Relaxed structures from a DFT study of Ge on Ga's site at the antiphase boundary on (110) in GaAs (F-43m); after sliding sideways from the ideal structure

They can include metastable forms, forms that only their symmetry keeps from distorting, and reference structures, such as a clean host or a free molecule. Many lattices were held, and may come from another functional. Learned potentials proposed many of the starting structures, and made any amorphous part.

A periodic cell with the fault and a point defect at one site (108 As, 107 Ga and 1 Ge atoms, charge +1), relaxed in r2SCAN:
216
Lattice="0 11.3437 0 -12.0318 0 0 0 0 36.1827" pbc="T T T"
As -8.021 4.418 0.949
As -4.01 4.418 0.949
As -8.021 10.089 0.949
As -4.01 10.089 0.949
As 0 10.089 0.949
Ga -10.026 3.002 0.96
Ga -6.015 3.002 0.96
Ga -2.005 3.002 0.96
As 0 4.418 0.95
Ga -10.026 8.673 0.96
Ga -6.015 8.674 0.96
Ga -2.005 8.673 0.96
Ga -8.021 0.164 2.945
Ga -4.01 0.164 2.945
Ga 0 0.164 2.944
Ga -8.021 5.836 2.944
Ga -4.01 5.836 2.944
Ga 0 5.836 2.947
As -10.026 1.58 2.973
As -6.016 1.579 2.973
As -2.005 1.58 2.973
As -10.026 7.251 2.974
As -6.016 7.252 2.973
As -2.005 7.251 2.974
As -8.021 4.429 4.946
As -4.011 4.429 4.946
As -8.021 10.101 4.948
As -4.01 10.101 4.948
As 0 10.101 4.947
Ga -10.026 3.02 4.969
Ga -6.016 3.02 4.969
Ga -2.005 3.02 4.969
As 0 4.43 4.952
Ga -10.026 8.691 4.97
Ga -6.016 8.692 4.969
Ga -2.005 8.691 4.97
As -10.027 1.496 6.938
As -6.016 1.495 6.938
As -2.005 1.496 6.938
As -10.026 7.166 6.94
As -6.016 7.167 6.938
As -2.006 7.166 6.94
Ga -8.022 0.041 7.041
Ga -4.01 0.041 7.041
Ga 0 0.042 7.04
Ga -8.02 5.712 7.04
Ga -4.012 5.712 7.04
Ga 0 5.714 7.046
Ga -8.019 4.209 8.93
Ga -4.014 4.208 8.93
Ga 0 4.209 8.938
Ga -8.022 9.881 8.93
Ga -4.011 9.88 8.93
Ga -0.001 9.88 8.928
As -10.026 2.755 9.041
As -6.016 2.75 9.042
As -2.007 2.754 9.041
As -10.027 8.426 9.042
As -6.016 8.427 9.04
As -2.005 8.426 9.042
Ga -10.026 1.226 10.994
Ga -6.016 1.227 11.003
Ga -2.007 1.226 10.994
As -8.019 5.497 11.031
As -4.014 5.497 11.031
As 0 5.499 11.044
Ga -10.023 6.905 11.003
Ga -6.016 6.913 11.005
Ga -2.01 6.905 11.004
As -8.023 11.16 11.035
As -4.01 11.16 11.035
As 0 11.162 11.032
As -10.019 2.673 13
As -6.017 2.673 13.006
As -2.014 2.672 13
Ga -8.015 4.096 13.025
Ga -4.018 4.095 13.025
Ga -0.001 4.063 13.018
As -10.032 8.338 13.016
As -2.002 8.338 13.016
As -6.017 8.356 13.014
Ga -8.027 9.768 13.041
Ga -4.006 9.768 13.041
Ga -0.001 9.76 13.03
Ga -10.04 1.252 14.996
Ga -6.017 1.266 15.019
Ga -1.994 1.252 14.996
As -8.013 5.512 15.031
As -4.021 5.512 15.031
As -0.002 5.51 15.033
Ga -10.001 6.939 15.039
Ga -6.017 6.946 15.024
Ga -2.034 6.939 15.039
As -8.024 11.194 15.045
As -4.01 11.193 15.046
As -0.001 11.174 15.037
As -10.023 2.673 17.042
As -6.017 2.67 17.042
As -2.012 2.672 17.042
Ga -8.004 4.128 17.042
Ga -4.031 4.129 17.042
Ge -0.003 4.098 17.041
As -10.025 8.355 17.042
As -6.018 8.353 17.043
As -2.009 8.354 17.043
Ga -8.018 9.776 17.041
Ga -4.016 9.776 17.042
Ga -0.001 9.768 17.042
Ga -10.001 6.938 19.045
Ga -2.033 6.937 19.045
As -8.025 11.192 19.039
As -4.009 11.192 19.039
As -0.001 11.172 19.048
Ga -10.04 1.251 19.087
Ga -6.017 1.264 19.065
Ga -1.993 1.251 19.088
As -8.013 5.511 19.054
As -4.021 5.51 19.054
As -0.001 5.508 19.051
Ga -6.017 6.945 19.06
Ga -8.027 9.766 21.043
Ga -4.006 9.766 21.043
As -10.019 2.671 21.085
As -6.017 2.671 21.078
As -2.013 2.67 21.085
Ga -8.016 4.093 21.058
Ga -4.017 4.093 21.058
Ga -0.001 4.061 21.065
As -10.031 8.336 21.068
As -2.002 8.336 21.068
As -6.016 8.354 21.07
Ga -0.001 9.757 21.054
As 0 5.496 23.04
As -8.023 11.157 23.049
As -4.01 11.157 23.049
Ga -10.026 1.223 23.09
Ga -6.016 1.224 23.08
Ga -2.006 1.223 23.09
As -8.019 5.494 23.053
As -4.014 5.494 23.053
Ga -10.023 6.902 23.08
Ga -6.016 6.91 23.078
Ga -2.01 6.902 23.08
As 0 11.158 23.053
As -6.016 2.747 25.04
As -10.025 2.752 25.042
As -2.006 2.751 25.042
As -10.027 8.423 25.041
As -6.016 8.424 25.043
As -2.005 8.422 25.041
Ga 0 4.206 25.146
Ga -8.018 4.205 25.154
Ga -4.013 4.205 25.154
Ga -8.021 9.877 25.154
Ga -4.01 9.877 25.154
Ga 0 9.876 25.156
Ga -8.021 0.039 27.042
Ga -4.01 0.039 27.042
Ga 0 0.039 27.043
Ga -8.02 5.709 27.043
Ga -4.011 5.709 27.043
Ga 0 5.712 27.037
As -10.026 1.494 27.145
As -6.016 1.492 27.145
As -2.005 1.493 27.145
As -10.026 7.163 27.143
As -6.016 7.164 27.145
As -2.006 7.163 27.143
Ga -10.026 3.019 29.114
Ga -6.015 3.018 29.114
Ga -2.005 3.019 29.114
As -8.02 4.428 29.137
As -4.01 4.428 29.137
As 0.001 4.428 29.133
Ga -10.026 8.689 29.113
Ga -6.015 8.69 29.114
Ga -2.005 8.689 29.113
As -8.021 10.1 29.136
As -4.01 10.099 29.136
As 0.001 10.099 29.136
Ga -8.021 0.163 31.139
Ga -4.01 0.163 31.139
Ga 0.001 0.162 31.139
As -10.026 1.579 31.111
As -6.015 1.578 31.111
As -2.004 1.579 31.111
Ga -8.02 5.835 31.139
Ga -4.01 5.835 31.139
Ga 0.001 5.835 31.137
As -10.026 7.25 31.111
As -6.015 7.251 31.111
As -2.005 7.251 31.111
Ga -10.026 3.001 33.124
Ga -6.015 3.001 33.124
Ga -2.004 3.001 33.124
As -8.02 4.417 33.135
As -4.01 4.417 33.135
As 0.001 4.417 33.134
Ga -10.026 8.673 33.124
Ga -6.015 8.673 33.124
Ga -2.004 8.673 33.124
As -8.021 10.089 33.135
As -4.01 10.089 33.135
As 0.001 10.089 33.135
Ga -8.021 0.165 35.133
Ga -4.01 0.165 35.133
Ga 0.001 0.165 35.133
As -10.026 1.583 35.133
As -6.015 1.582 35.133
As -2.005 1.582 35.133
Ga -8.021 5.837 35.133
Ga -4.01 5.837 35.133
Ga 0.001 5.837 35.133
As -10.026 7.254 35.133
As -6.015 7.254 35.133
As -2.005 7.254 35.134
